Relaxed structures from a DFT study of C at the coincidence interface of Cu(111) with C-terminated 3C-SiC(-1-1-1)

They can include metastable forms and reference structures, such as a clean host or a free molecule. Learned potentials proposed many of the starting structures, and made any amorphous part.

A slab (C37Cu91Si36, net moment 8.8 μB), relaxed in r2SCAN with the first 31 atoms held:
164
Lattice="8.8487 2.1895 0 -6.3205 6.5684 0 0 0 35.66" pbc="T T F"
C 0.001 0 13.914
C 5.888 1.47 13.917
C -2.095 2.189 13.915
C 0.859 2.925 13.917
C 3.794 3.649 13.915
C -1.263 5.109 13.92
C 1.683 5.848 13.915
C 4.634 6.553 13.917
C -3.376 7.29 13.915
Si -0.4 1.71 14.564
Si 2.542 2.425 14.586
Si 5.479 3.177 14.586
Si -2.523 3.885 14.578
Si 0.427 4.629 14.578
Si 3.36 5.345 14.586
Si -4.638 6.062 14.564
Si -1.692 6.812 14.578
Si 1.25 7.555 14.564
Cu 0.001 0 16.609
Cu 1.297 2.202 16.744
Cu 6.296 2.211 16.744
Cu 3.789 6.535 16.744
Cu -1.202 2.198 16.786
Cu 3.759 2.184 16.779
Cu 2.542 4.412 16.779
Cu 5.08 4.352 16.779
Cu -3.814 6.511 16.786
Cu 1.227 6.617 16.786
Cu -2.509 4.326 16.877
Cu 0.038 4.421 16.877
Cu -1.317 6.58 16.877
C 0.002 0 6.5
C 2.951 0.73 6.5
C 5.9 1.459 6.5
C -2.106 2.189 6.5
C 0.844 2.92 6.5
C 3.794 3.649 6.5
C -4.212 4.379 6.5
C -1.263 5.109 6.501
C 1.687 5.839 6.5
Si -0.42 1.703 6.936
Si 2.53 2.433 6.936
Si 5.479 3.162 6.936
Si -2.526 3.892 6.937
Si 0.423 4.623 6.937
Si 3.373 5.352 6.936
Si -4.633 6.082 6.936
Si -1.684 6.812 6.937
Si 1.266 7.542 6.936
C -0.42 1.703 8.88
C 2.529 2.434 8.88
C 5.479 3.162 8.88
C -2.526 3.892 8.881
C 0.423 4.624 8.881
C 3.374 5.352 8.88
C -4.633 6.082 8.88
C -1.685 6.812 8.881
C 1.265 7.542 8.88
Si 1.266 1.217 9.495
Si 4.213 1.946 9.496
Si 7.165 2.676 9.495
Si -0.84 3.407 9.497
Si 2.109 4.137 9.496
Si 5.059 4.865 9.496
Si -2.948 5.594 9.497
Si 0 6.327 9.497
Si 2.951 7.055 9.495
C 1.266 1.216 11.391
C 4.211 1.946 11.393
C 7.165 2.676 11.391
C -0.837 3.407 11.393
C 2.11 4.139 11.392
C 5.06 4.863 11.393
C -2.949 5.591 11.393
C -0.001 6.329 11.393
C 2.951 7.055 11.391
Si 0.001 0 12.015
Si 5.897 1.464 12.023
Si -2.1 2.191 12.022
Si 0.85 2.92 12.023
Si 3.794 3.649 12.023
Si -1.262 5.109 12.028
Si 1.684 5.843 12.022
Si 4.634 6.563 12.023
Si -3.372 7.293 12.023
Cu 0.017 1.452 18.832
Cu -5.069 5.826 18.832
Cu 1.263 8.045 18.831
Cu 2.54 1.445 18.869
Cu 5.059 1.478 18.89
Cu -1.251 3.645 18.9
Cu 1.283 3.635 18.89
Cu 3.793 3.648 18.889
Cu 6.325 3.662 18.87
Cu -2.535 5.826 18.903
Cu -0.003 5.849 18.9
Cu 2.513 5.834 18.872
Cu 5.036 5.828 18.888
Cu 1.262 0.721 20.914
Cu -2.533 2.918 20.942
Cu 0.008 2.908 20.936
Cu 2.536 2.906 20.946
Cu 5.058 2.923 20.944
Cu 7.589 2.918 20.916
Cu -3.806 5.101 20.94
Cu 1.263 5.1 20.947
Cu 3.78 5.103 20.946
Cu -2.527 7.294 20.947
Cu 0.003 7.304 20.937
Cu 2.522 7.298 20.916
Cu -1.263 5.105 20.956
Cu -1.267 2.18 22.994
Cu 1.26 2.175 22.998
Cu 3.793 2.182 23.008
Cu 6.322 2.187 22.996
Cu -2.536 4.37 23
Cu -0.003 4.366 23.004
Cu 2.521 4.364 23.007
Cu 5.05 4.372 23.004
Cu -3.802 6.559 22.995
Cu -1.263 6.564 23.001
Cu 1.262 6.563 22.996
Cu 3.78 6.558 23
Cu 2.524 8.749 22.99
Cu -0.009 1.445 25.067
Cu 2.52 1.446 25.063
Cu 5.056 1.453 25.065
Cu -1.27 3.634 25.064
Cu 1.253 3.636 25.07
Cu 3.784 3.637 25.07
Cu 6.317 3.64 25.069
Cu -5.067 5.828 25.06
Cu -2.534 5.83 25.06
Cu -0.006 5.831 25.064
Cu 2.52 5.827 25.067
Cu 5.051 5.829 25.063
Cu 1.257 8.021 25.067
Cu 1.253 0.711 27.126
Cu -2.536 2.904 27.128
Cu -0.02 2.902 27.126
Cu 2.507 2.901 27.119
Cu 5.051 2.898 27.124
Cu 7.575 2.905 27.146
Cu -3.804 5.098 27.111
Cu -1.273 5.089 27.112
Cu 1.258 5.103 27.119
Cu 3.79 5.086 27.116
Cu -2.531 7.286 27.112
Cu -0.008 7.288 27.131
Cu 2.523 7.289 27.121
Cu 3.728 2.16 29.147
Cu 0.006 4.415 29.15
Cu 3.822 6.508 29.146
Cu 6.188 2.11 29.25
Cu 1.241 2.183 29.172
Cu 5.039 4.348 29.169
Cu -2.539 4.393 29.154
Cu 2.517 4.362 29.151
Cu -6.203 6.472 29.241
Cu -3.773 6.539 29.153
Cu -1.295 6.537 29.154
Cu 1.27 6.554 29.172
Cu -1.276 2.316 29.252
C 7.588 2.9 30.109

A slab (C37Cu91Si36, net moment 8.8 μB), relaxed in r2SCAN with the first 31 atoms held:
164
Lattice="8.8487 2.1895 0 -6.3205 6.5684 0 0 0 35.66" pbc="T T F"
C 0.001 0 13.914
C 5.888 1.47 13.917
C -2.095 2.189 13.915
C 0.859 2.925 13.917
C 3.794 3.649 13.915
C -1.263 5.109 13.92
C 1.683 5.848 13.915
C 4.634 6.553 13.917
C -3.376 7.29 13.915
Si -0.4 1.71 14.564
Si 2.542 2.425 14.586
Si 5.479 3.177 14.586
Si -2.523 3.885 14.578
Si 0.427 4.629 14.578
Si 3.36 5.345 14.586
Si -4.638 6.062 14.564
Si -1.692 6.812 14.578
Si 1.25 7.555 14.564
Cu 0.001 0 16.609
Cu 1.297 2.202 16.744
Cu 6.296 2.211 16.744
Cu 3.789 6.535 16.744
Cu -1.202 2.198 16.786
Cu 3.759 2.184 16.779
Cu 2.542 4.412 16.779
Cu 5.08 4.352 16.779
Cu -3.814 6.511 16.786
Cu 1.227 6.617 16.786
Cu -2.509 4.326 16.877
Cu 0.038 4.421 16.877
Cu -1.317 6.58 16.877
C 0.002 0 6.5
C 2.951 0.731 6.5
C 5.9 1.459 6.5
C -2.106 2.189 6.5
C 0.844 2.92 6.5
C 3.794 3.649 6.5
C -4.212 4.379 6.5
C -1.262 5.109 6.501
C 1.687 5.839 6.5
Si -0.42 1.703 6.936
Si 2.53 2.434 6.936
Si 5.479 3.162 6.936
Si -2.526 3.892 6.937
Si 0.423 4.623 6.937
Si 3.373 5.352 6.936
Si -4.633 6.082 6.936
Si -1.684 6.812 6.937
Si 1.266 7.542 6.936
C -0.42 1.704 8.88
C 2.529 2.434 8.88
C 5.479 3.162 8.88
C -2.526 3.892 8.881
C 0.423 4.624 8.881
C 3.374 5.353 8.88
C -4.633 6.082 8.88
C -1.685 6.812 8.881
C 1.265 7.542 8.88
Si 1.265 1.217 9.495
Si 4.214 1.946 9.496
Si 7.165 2.676 9.495
Si -0.84 3.407 9.497
Si 2.109 4.138 9.496
Si 5.059 4.865 9.496
Si -2.948 5.594 9.497
Si 0 6.327 9.497
Si 2.951 7.055 9.495
C 1.266 1.216 11.391
C 4.212 1.946 11.393
C 7.165 2.677 11.39
C -0.837 3.407 11.393
C 2.11 4.139 11.393
C 5.061 4.863 11.392
C -2.949 5.591 11.393
C -0.001 6.329 11.393
C 2.951 7.055 11.391
Si 0.001 0 12.015
Si 5.897 1.465 12.023
Si -2.1 2.19 12.023
Si 0.85 2.92 12.023
Si 3.794 3.649 12.023
Si -1.262 5.109 12.028
Si 1.684 5.843 12.022
Si 4.634 6.563 12.023
Si -3.372 7.293 12.023
Cu 0.018 1.45 18.835
Cu -5.07 5.824 18.83
Cu 1.262 8.045 18.832
Cu 2.54 1.443 18.869
Cu 5.059 1.476 18.888
Cu -1.25 3.641 18.901
Cu 1.283 3.634 18.89
Cu 3.793 3.646 18.886
Cu 6.327 3.66 18.869
Cu -2.534 5.824 18.901
Cu -0.004 5.848 18.901
Cu 2.513 5.833 18.872
Cu 5.038 5.826 18.888
Cu 1.266 0.717 20.914
Cu -2.532 2.914 20.943
Cu 0.011 2.905 20.941
Cu 2.538 2.902 20.944
Cu 5.06 2.922 20.942
Cu 7.589 2.918 20.92
Cu -3.806 5.097 20.934
Cu 1.262 5.097 20.948
Cu 3.78 5.097 20.946
Cu -2.522 7.29 20.947
Cu 0.004 7.303 20.938
Cu 2.522 7.297 20.915
Cu -1.263 5.099 20.956
Cu -1.267 2.182 22.998
Cu 1.266 2.169 22.997
Cu 3.798 2.175 23.005
Cu 6.322 2.183 22.998
Cu -2.538 4.366 23
Cu -0.003 4.362 23.014
Cu 2.518 4.356 23.007
Cu 5.051 4.367 23.004
Cu -3.792 6.553 22.991
Cu -1.256 6.555 23.004
Cu 1.262 6.559 22.995
Cu 3.778 6.552 22.992
Cu 2.525 8.75 22.987
Cu -5.062 5.82 25.032
Cu -0.008 1.447 25.066
Cu 2.526 1.44 25.063
Cu 5.058 1.44 25.066
Cu -1.276 3.638 25.075
Cu 1.253 3.621 25.077
Cu 3.784 3.631 25.066
Cu 6.317 3.637 25.064
Cu -2.525 5.826 25.069
Cu 0.004 5.821 25.076
Cu 2.518 5.813 25.067
Cu 5.048 5.824 25.062
Cu 1.26 8.014 25.061
Cu 1.254 0.731 27.115
Cu -2.542 2.906 27.128
Cu -0.018 2.899 27.136
Cu 2.515 2.89 27.127
Cu 5.05 2.899 27.11
Cu 7.552 2.911 27.132
Cu -3.775 5.08 27.116
Cu -1.263 5.093 27.137
Cu 1.26 5.078 27.137
Cu 3.786 5.058 27.132
Cu -2.51 7.294 27.133
Cu 0.004 7.276 27.129
Cu 2.505 7.26 27.114
C -5.063 5.815 28.432
Cu -1.31 2.204 29.194
Cu 1.235 2.192 29.197
Cu 3.806 2.195 29.185
Cu 6.278 2.169 29.186
Cu 2.509 4.305 29.195
Cu 5.064 4.324 29.185
Cu -2.504 4.363 29.199
Cu -0.007 4.356 29.183
Cu 1.248 6.516 29.198
Cu -1.22 6.558 29.197
Cu 8.678 2.255 29.321
Cu 3.793 6.359 29.32
Cu -3.642 6.645 29.321

A slab (C37Cu91Si36, net moment 8.8 μB), relaxed in r2SCAN with the first 31 atoms held:
164
Lattice="8.8487 2.1895 0 -6.3205 6.5684 0 0 0 35.66" pbc="T T F"
C 0.001 0 13.914
C 5.888 1.47 13.917
C -2.095 2.189 13.915
C 0.859 2.925 13.917
C 3.794 3.649 13.915
C -1.263 5.109 13.92
C 1.683 5.848 13.915
C 4.634 6.553 13.917
C -3.376 7.29 13.915
Si -0.4 1.71 14.564
Si 2.542 2.425 14.586
Si 5.479 3.177 14.586
Si -2.523 3.885 14.578
Si 0.427 4.629 14.578
Si 3.36 5.345 14.586
Si -4.638 6.062 14.564
Si -1.692 6.812 14.578
Si 1.25 7.555 14.564
Cu 0.001 0 16.609
Cu 1.297 2.202 16.744
Cu 6.296 2.211 16.744
Cu 3.789 6.535 16.744
Cu -1.202 2.198 16.786
Cu 3.759 2.184 16.779
Cu 2.542 4.412 16.779
Cu 5.08 4.352 16.779
Cu -3.814 6.511 16.786
Cu 1.227 6.617 16.786
Cu -2.509 4.326 16.877
Cu 0.038 4.421 16.877
Cu -1.317 6.58 16.877
C 0.001 0 6.5
C 2.951 0.73 6.5
C 5.9 1.459 6.5
C -2.106 2.189 6.5
C 0.844 2.92 6.5
C 3.794 3.649 6.5
C -4.212 4.379 6.5
C -1.263 5.109 6.501
C 1.687 5.839 6.5
Si -0.42 1.703 6.936
Si 2.529 2.433 6.936
Si 5.479 3.162 6.936
Si -2.526 3.892 6.937
Si 0.423 4.623 6.937
Si 3.373 5.352 6.936
Si -4.633 6.082 6.936
Si -1.684 6.812 6.937
Si 1.266 7.542 6.936
C -0.42 1.703 8.88
C 2.529 2.434 8.88
C 5.479 3.162 8.88
C -2.526 3.892 8.881
C 0.423 4.624 8.881
C 3.373 5.352 8.88
C -4.633 6.082 8.88
C -1.685 6.812 8.881
C 1.265 7.542 8.88
Si 1.265 1.216 9.495
Si 4.213 1.946 9.496
Si 7.165 2.676 9.495
Si -0.84 3.407 9.497
Si 2.109 4.137 9.496
Si 5.059 4.865 9.496
Si -2.948 5.594 9.497
Si 0 6.326 9.497
Si 2.951 7.055 9.495
C 1.265 1.216 11.39
C 4.211 1.945 11.392
C 7.165 2.676 11.39
C -0.837 3.407 11.393
C 2.11 4.139 11.393
C 5.06 4.863 11.392
C -2.95 5.591 11.393
C -0.001 6.329 11.393
C 2.951 7.055 11.39
Si 0.001 0 12.016
Si 5.897 1.464 12.023
Si -2.1 2.19 12.022
Si 0.85 2.92 12.023
Si 3.794 3.649 12.023
Si -1.263 5.109 12.028
Si 1.684 5.843 12.023
Si 4.634 6.563 12.023
Si -3.372 7.293 12.022
Cu 0.017 1.45 18.831
Cu -5.073 5.824 18.834
Cu 1.262 8.043 18.836
Cu 2.538 1.443 18.868
Cu 5.06 1.477 18.893
Cu -1.25 3.646 18.901
Cu 1.284 3.634 18.887
Cu 3.795 3.644 18.89
Cu 6.328 3.662 18.869
Cu -2.539 5.825 18.898
Cu -0.004 5.849 18.904
Cu 2.514 5.832 18.869
Cu 5.038 5.827 18.884
Cu 1.26 0.712 20.914
Cu -2.534 2.918 20.941
Cu 0.006 2.908 20.934
Cu 2.54 2.902 20.942
Cu 5.07 2.923 20.949
Cu 7.591 2.917 20.916
Cu -3.808 5.096 20.933
Cu 1.262 5.095 20.944
Cu 3.784 5.099 20.941
Cu -2.527 7.292 20.942
Cu 2.517 7.285 20.921
Cu -1.271 5.109 20.956
Cu 0.002 7.303 20.955
Cu -1.281 2.179 22.985
Cu 1.262 2.171 22.97
Cu 3.816 2.184 22.998
Cu 6.334 2.182 23.015
Cu -2.539 4.367 23.008
Cu -0.02 4.376 22.997
Cu 2.531 4.371 22.995
Cu 5.051 4.374 23.012
Cu -3.794 6.542 22.985
Cu 1.255 6.546 23.015
Cu -1.271 6.568 23.02
Cu 3.784 6.555 23.004
Cu 2.52 8.724 22.986
Cu -0.083 1.404 25.017
Cu 2.6 1.398 25.017
Cu 1.259 3.723 25.024
Cu 5.071 1.446 25.095
Cu -1.291 3.64 25.085
Cu 6.292 3.635 25.086
Cu 3.801 3.65 25.088
Cu -5.056 5.803 25.084
Cu -2.519 5.807 25.086
Cu -0.011 5.838 25.095
Cu 2.53 5.844 25.087
Cu 5.049 5.827 25.088
Cu 1.252 8.002 25.093
C 1.26 2.171 26.13
Cu -2.551 2.901 27.165
Cu 5.069 2.903 27.171
Cu 7.561 2.891 27.178
Cu -3.787 5.08 27.165
Cu -1.278 5.107 27.171
Cu 1.257 5.114 27.181
Cu 3.792 5.107 27.166
Cu -2.514 7.275 27.179
Cu -0.005 7.282 27.167
Cu 2.514 7.268 27.171
Cu 1.258 0.631 27.255
Cu -0.073 2.944 27.257
Cu 2.591 2.942 27.259
Cu 6.311 2.167 29.225
Cu -2.526 4.352 29.209
Cu 5.038 4.359 29.21
Cu -1.262 6.549 29.224
Cu 1.257 6.557 29.226
Cu 3.793 6.564 29.209
Cu -1.29 2.16 29.253
Cu 1.258 2.173 29.305
Cu 3.797 2.163 29.259
Cu -0.003 4.374 29.258
Cu 2.524 4.385 29.256
Cu -3.777 6.541 29.254
Cu 2.51 8.737 29.258
